Relaxed crystal structures

In12OsV3O28 (Imm2), relaxed in r2SCAN:
{"group": "Imm2", "cell": {"a": 10.259, "b": 14.041, "c": 7.369}, "sites": [["In", "2a", 0, 0, 0], ["In", "2b", 0, 0.5, 0.0261], ["In", "4d", 0, 0.251, 0.9098], ["In", "8e", 0.248, 0.373, 0.7145], ["In", "8e", 0.2499, 0.3755, 0.2175], ["Os", "2a", 0, 0, 0.4709], ["V", "2b", 0, 0.5, 0.4888], ["V", "4d", 0, 0.252, 0.446], ["O", "4c", 0.1281, 0, 0.2688], ["O", "4c", 0.1303, 0, 0.6578], ["O", "4c", 0.3656, 0, 0.1405], ["O", "4c", 0.374, 0, 0.7715], ["O", "4d", 0, 0.1294, 0.4657], ["O", "4d", 0, 0.3759, 0.4697], ["O", "8e", 0.1265, 0.25, 0.6643], ["O", "8e", 0.1344, 0.1259, 0.9691], ["O", "8e", 0.1336, 0.2519, 0.2925], ["O", "8e", 0.1353, 0.3757, 0.9662]]}

NiIn12V3O28 (Imm2), relaxed in r2SCAN:
{"group": "Imm2", "cell": {"a": 10.168, "b": 13.9, "c": 7.378}, "sites": [["Ni", "2a", 0, 0, 0], ["In", "2a", 0, 0, 0.4451], ["In", "2b", 0, 0.5, 0.4341], ["In", "4d", 0, 0.2506, 0.5459], ["In", "8e", 0.2474, 0.1249, 0.7423], ["In", "8e", 0.2495, 0.3729, 0.7412], ["V", "2b", 0, 0.5, 0.9671], ["V", "4d", 0, 0.2452, 0.0102], ["O", "4c", 0.1169, 0, 0.8072], ["O", "4c", 0.1254, 0, 0.1828], ["O", "4c", 0.3648, 0, 0.3151], ["O", "4c", 0.3688, 0, 0.6922], ["O", "4d", 0, 0.1248, 0.0011], ["O", "4d", 0, 0.376, 0.9945], ["O", "8e", 0.125, 0.2499, 0.7943], ["O", "8e", 0.1347, 0.1247, 0.4884], ["O", "8e", 0.135, 0.2523, 0.1647], ["O", "8e", 0.1357, 0.3752, 0.4916]]}

In12V3TcO28 (Imm2), relaxed in r2SCAN:
{"group": "Imm2", "cell": {"a": 10.27, "b": 14.031, "c": 7.389}, "sites": [["In", "2a", 0, 0, 0], ["In", "2b", 0, 0.5, 0.0088], ["In", "4d", 0, 0.2494, 0.1199], ["In", "8e", 0.247, 0.1264, 0.8088], ["In", "8e", 0.2484, 0.1259, 0.3123], ["V", "2a", 0, 0, 0.538], ["V", "4d", 0, 0.2493, 0.5807], ["Tc", "2b", 0, 0.5, 0.5456], ["O", "4c", 0.1265, 0, 0.7552], ["O", "4c", 0.1343, 0, 0.3855], ["O", "4c", 0.3616, 0, 0.8881], ["O", "4c", 0.3744, 0, 0.2585], ["O", "4d", 0, 0.1238, 0.5595], ["O", "4d", 0, 0.3696, 0.5536], ["O", "8e", 0.1275, 0.2488, 0.3625], ["O", "8e", 0.1329, 0.25, 0.7355], ["O", "8e", 0.1343, 0.376, 0.0614], ["O", "8e", 0.1349, 0.1245, 0.0604]]}

FeIn12V3O28 (Imm2), relaxed in r2SCAN:
{"group": "Imm2", "cell": {"a": 10.224, "b": 13.877, "c": 7.363}, "sites": [["Fe", "2a", 0, 0, 0], ["In", "2a", 0, 0, 0.4544], ["In", "2b", 0, 0.5, 0.4465], ["In", "4d", 0, 0.2502, 0.5617], ["In", "8e", 0.2473, 0.1238, 0.7574], ["In", "8e", 0.2492, 0.3739, 0.755], ["V", "2b", 0, 0.5, 0.9836], ["V", "4d", 0, 0.2481, 0.0256], ["O", "4c", 0.1247, 0, 0.1965], ["O", "4c", 0.1285, 0, 0.8326], ["O", "4c", 0.3654, 0, 0.3304], ["O", "4c", 0.3724, 0, 0.7011], ["O", "4d", 0, 0.124, 0.0066], ["O", "4d", 0, 0.3748, 0.0024], ["O", "8e", 0.1262, 0.2496, 0.8084], ["O", "8e", 0.1333, 0.2513, 0.1789], ["O", "8e", 0.1347, 0.1244, 0.5031], ["O", "8e", 0.1347, 0.375, 0.5055]]}

In12V3ReO28 (Imm2), relaxed in r2SCAN:
{"group": "Imm2", "cell": {"a": 10.274, "b": 14.037, "c": 7.391}, "sites": [["In", "2a", 0, 0, 0], ["In", "2b", 0, 0.5, 0.0105], ["In", "4d", 0, 0.2499, 0.117], ["In", "8e", 0.2451, 0.1268, 0.8063], ["In", "8e", 0.2475, 0.1267, 0.3117], ["V", "2a", 0, 0, 0.5369], ["V", "4d", 0, 0.2485, 0.5772], ["Re", "2b", 0, 0.5, 0.5471], ["O", "4c", 0.127, 0, 0.7556], ["O", "4c", 0.1348, 0, 0.3841], ["O", "4c", 0.3631, 0, 0.886], ["O", "4c", 0.3745, 0, 0.2563], ["O", "4d", 0, 0.1234, 0.5613], ["O", "4d", 0, 0.3717, 0.5571], ["O", "8e", 0.1265, 0.2501, 0.3613], ["O", "8e", 0.1338, 0.2509, 0.7343], ["O", "8e", 0.1345, 0.3766, 0.06], ["O", "8e", 0.1347, 0.1247, 0.0597]]}

In12V3ReO28 (Imm2), relaxed in r2SCANh:
{"group": "Imm2", "cell": {"a": 10.234, "b": 14.031, "c": 7.353}, "sites": [["In", "2a", 0, 0, 0], ["In", "2b", 0, 0.5, 0.0081], ["In", "4d", 0, 0.2509, 0.1143], ["In", "8e", 0.2429, 0.1279, 0.8036], ["In", "8e", 0.2466, 0.1268, 0.3105], ["V", "2a", 0, 0, 0.5361], ["V", "4d", 0, 0.2467, 0.5733], ["Re", "2b", 0, 0.5, 0.5443], ["O", "4c", 0.1279, 0, 0.756], ["O", "4c", 0.1356, 0, 0.382], ["O", "4c", 0.3637, 0, 0.8859], ["O", "4c", 0.3753, 0, 0.2534], ["O", "4d", 0, 0.122, 0.5606], ["O", "4d", 0, 0.3753, 0.5546], ["O", "8e", 0.1262, 0.2513, 0.3599], ["O", "8e", 0.1341, 0.1252, 0.0581], ["O", "8e", 0.1338, 0.2529, 0.7328], ["O", "8e", 0.1348, 0.3774, 0.0591]]}

In12V3WO28 (Imm2), relaxed in r2SCAN:
{"group": "Imm2", "cell": {"a": 10.285, "b": 14.075, "c": 7.376}, "sites": [["In", "2a", 0, 0, 0], ["In", "2b", 0, 0.5, 0.012], ["In", "4d", 0, 0.2503, 0.1182], ["In", "8e", 0.2469, 0.1259, 0.3118], ["In", "8e", 0.2472, 0.1261, 0.8075], ["V", "2a", 0, 0, 0.5384], ["V", "4d", 0, 0.2447, 0.5799], ["W", "2b", 0, 0.5, 0.5466], ["O", "4c", 0.1263, 0, 0.755], ["O", "4c", 0.1362, 0, 0.3852], ["O", "4c", 0.363, 0, 0.8807], ["O", "4c", 0.3741, 0, 0.2566], ["O", "4d", 0, 0.1256, 0.5576], ["O", "4d", 0, 0.3723, 0.5519], ["O", "8e", 0.1272, 0.2506, 0.3617], ["O", "8e", 0.1334, 0.2518, 0.7323], ["O", "8e", 0.1345, 0.1252, 0.0588], ["O", "8e", 0.1344, 0.3759, 0.0592]]}

In12RuV3O28 (Imm2), relaxed in r2SCAN:
{"group": "Imm2", "cell": {"a": 10.257, "b": 14.019, "c": 7.369}, "sites": [["In", "2a", 0, 0, 0], ["In", "2b", 0, 0.5, 0.0196], ["In", "4d", 0, 0.2509, 0.9025], ["In", "8e", 0.2483, 0.3735, 0.7083], ["In", "8e", 0.2491, 0.1244, 0.7099], ["Ru", "2a", 0, 0, 0.4657], ["V", "2b", 0, 0.5, 0.4817], ["V", "4d", 0, 0.2517, 0.4383], ["O", "4c", 0.1279, 0, 0.2622], ["O", "4c", 0.1316, 0, 0.6478], ["O", "4c", 0.3658, 0, 0.1339], ["O", "4c", 0.3741, 0, 0.7654], ["O", "4d", 0, 0.1293, 0.4623], ["O", "4d", 0, 0.3755, 0.4647], ["O", "8e", 0.1269, 0.2503, 0.6577], ["O", "8e", 0.133, 0.2518, 0.2857], ["O", "8e", 0.1343, 0.1257, 0.9623], ["O", "8e", 0.1351, 0.3756, 0.9598]]}

CoIn12V3O28 (Imm2), relaxed in r2SCAN:
{"group": "Imm2", "cell": {"a": 10.221, "b": 13.87, "c": 7.368}, "sites": [["Co", "2a", 0, 0, 0], ["In", "2a", 0, 0, 0.451], ["In", "2b", 0, 0.5, 0.4464], ["In", "4d", 0, 0.2501, 0.5614], ["In", "8e", 0.2483, 0.1244, 0.7569], ["In", "8e", 0.2494, 0.374, 0.7549], ["V", "2b", 0, 0.5, 0.9831], ["V", "4d", 0, 0.2467, 0.0242], ["O", "4c", 0.1238, 0, 0.1963], ["O", "4c", 0.1299, 0, 0.8382], ["O", "4c", 0.365, 0, 0.3297], ["O", "4c", 0.3716, 0, 0.7019], ["O", "4d", 0, 0.1245, 0.0064], ["O", "4d", 0, 0.3751, 0.0043], ["O", "8e", 0.1261, 0.25, 0.8079], ["O", "8e", 0.1339, 0.2511, 0.1783], ["O", "8e", 0.1346, 0.1239, 0.5038], ["O", "8e", 0.1346, 0.3749, 0.5053]]}

CuIn12V3O28 (Imm2), relaxed in r2SCAN:
{"group": "Imm2", "cell": {"a": 10.201, "b": 13.902, "c": 7.352}, "sites": [["Cu", "2a", 0, 0, 0], ["In", "2a", 0, 0, 0.4606], ["In", "2b", 0, 0.5, 0.4433], ["In", "4d", 0, 0.2508, 0.554], ["In", "8e", 0.2471, 0.1243, 0.752], ["In", "8e", 0.2495, 0.3729, 0.7491], ["V", "2b", 0, 0.5, 0.9771], ["V", "4d", 0, 0.2464, 0.0176], ["O", "4c", 0.1252, 0, 0.1931], ["O", "4c", 0.1276, 0, 0.8176], ["O", "4c", 0.3643, 0, 0.3238], ["O", "4c", 0.3722, 0, 0.6966], ["O", "4d", 0, 0.1247, 0.0032], ["O", "4d", 0, 0.3751, 0.9962], ["O", "8e", 0.1258, 0.25, 0.8015], ["O", "8e", 0.1339, 0.2525, 0.1725], ["O", "8e", 0.1346, 0.125, 0.4965], ["O", "8e", 0.1348, 0.3752, 0.4999]]}
